Relaxed surfaces of AuO2Ca2Cl (R-3m)

Miller indices refer to the conventional cell with roughly a = 3.8 Å, c = 27.7 Å. A slab's termination, or an adsorbate's site, needn't be the most stable one. Unless it was free, the lattice is the bulk crystal's, which may come from another functional.

A (0001) slab (4 Au, 8 Ca, 4 Cl and 8 O atoms), relaxed in r2SCAN:
24
Lattice="3.758 0 0 0 6.5091 0 0 0 33.5395" pbc="T T F"
Cl 0 0.252 7.708
Ca 1.879 5.512 9.378
Ca 0 2.057 9.778
O 0 4.299 9.951
O 1.879 1.035 10.298
Au 0 4.354 11.987
Au 1.879 1.036 12.292
O 0 4.367 14.015
O 1.879 1.071 14.295
Ca 1.879 3.285 14.639
Ca 0 6.481 14.803
Cl 0 2.24 16.775
Cl 1.879 5.354 16.765
Ca 1.879 1.113 18.736
Ca 0 4.309 18.901
O 0 0.014 19.245
O 1.879 3.226 19.525
Au 0 0.049 21.248
Au 1.879 3.24 21.552
O 0 0.05 23.242
O 1.879 3.295 23.589
Ca 1.879 5.537 23.762
Ca 0 2.082 24.162
Cl 1.879 0.833 25.831

A (0001) slab (2 Au, 4 Ca, 2 Cl and 4 O atoms), relaxed in r2SCAN with the first 6 atoms held:
12
Lattice="3.758 0 0 -1.879 3.2546 0 0 0 31.4925" pbc="T T F"
Au 1.879 1.085 12.14
O 1.879 1.085 14.154
Ca 0 0 14.723
Cl 0 2.17 16.77
Ca 1.879 1.085 18.817
O 0 0 19.386
Cl 0 0 7.617
Ca 0 2.17 9.249
O 1.879 1.085 10.201
Au 0 0 21.395
O 0 0 23.463
Ca 0 2.17 23.8

A (10-14) slab (5 Au, 10 Ca, 5 Cl and 10 O atoms), relaxed in r2SCAN:
30
Lattice="3.758 0 0 0 10.2261 0 0 0 28.5172" pbc="T T F"
O 0 1.761 7.779
Cl 0 5.177 8.137
Ca 1.879 2.732 8.221
Au 0 10.158 8.497
Ca 1.879 7.312 8.646
O 0 8.262 9.254
O 1.879 3.227 10.436
Ca 0 4.157 11.172
Au 1.879 1.409 11.311
Cl 1.879 6.483 11.323
Ca 0 8.854 11.438
O 1.879 9.808 12.177
O 0 4.576 13.381
Ca 1.879 5.535 14.139
Au 0 2.762 14.259
Cl 0 7.875 14.259
Ca 1.879 10.215 14.379
O 0 0.948 15.136
O 1.879 5.942 16.34
Ca 0 6.896 17.08
Au 1.879 4.115 17.206
Cl 1.879 9.268 17.194
Ca 0 1.368 17.346
O 1.879 2.297 18.081
O 0 7.488 19.263
Ca 1.879 8.438 19.871
Au 0 5.592 20.02
Ca 1.879 2.792 20.296
Cl 0 0.348 20.38
O 0 3.763 20.739

A (10-17) slab (10 Au, 20 Ca, 10 Cl and 20 O atoms), relaxed in r2SCAN:
60
Lattice="7.5161 0 0 -1.879 11.9754 0 0 0 27.6403" pbc="T T F"
Cl 3.75 4.643 7.406
O 3.769 1.313 7.753
O 0.002 1.687 7.782
Ca 1.992 2.508 8.019
Ca 5.534 2.526 8.004
Au -0.007 0.061 8.917
Au 1.892 11.763 8.959
Ca -0.011 9.234 9.79
Ca 3.77 9.192 9.801
Cl 1.819 7.008 9.918
Cl 5.681 7.043 9.933
O 1.882 3.611 10.021
O 5.649 3.635 10.004
O 5.624 10.344 10.074
Ca 3.759 4.798 10.277
O 1.89 10.2 10.252
Ca 0.011 4.651 10.602
Au 1.89 2.084 11.332
Au 5.634 2.102 11.31
Ca 5.633 11.443 12.064
Ca 1.884 11.401 12.154
O 3.753 5.657 12.404
O 1.878 0.532 12.627
O 5.639 0.552 12.604
O 0.005 5.655 12.591
Cl -0.034 9.074 12.592
Cl 3.79 9.066 12.605
Ca 1.896 6.778 12.978
Ca 5.618 6.752 13.005
Au 3.749 4.12 13.712
Au 0.009 4.135 13.928
Ca 5.656 1.503 14.636
Ca 1.862 1.477 14.662
O 3.753 2.6 15.049
O 1.88 7.723 15.013
O 5.636 7.704 15.036
Cl 1.913 11.156 15.049
Cl 5.605 11.165 15.035
O 0.005 2.598 15.236
Ca -0.005 8.83 15.486
Ca 3.762 8.787 15.576
Au 1.869 6.171 16.309
Au 5.64 6.153 16.331
Ca 3.747 3.605 17.038
Ca -0.001 3.457 17.363
O -0.011 10.031 17.389
O 1.876 4.644 17.619
O 5.625 4.62 17.636
O 3.771 9.887 17.566
Cl 1.939 1.248 17.722
Cl 5.593 1.212 17.708
Ca 5.625 11.038 17.839
Ca 1.89 10.996 17.85
Au 3.765 8.194 18.724
Au -0.013 8.467 18.682
Ca 1.766 5.747 19.621
Ca 5.74 5.729 19.636
O 3.756 6.568 19.858
O -0.011 6.943 19.887
Cl 0.008 3.612 20.235
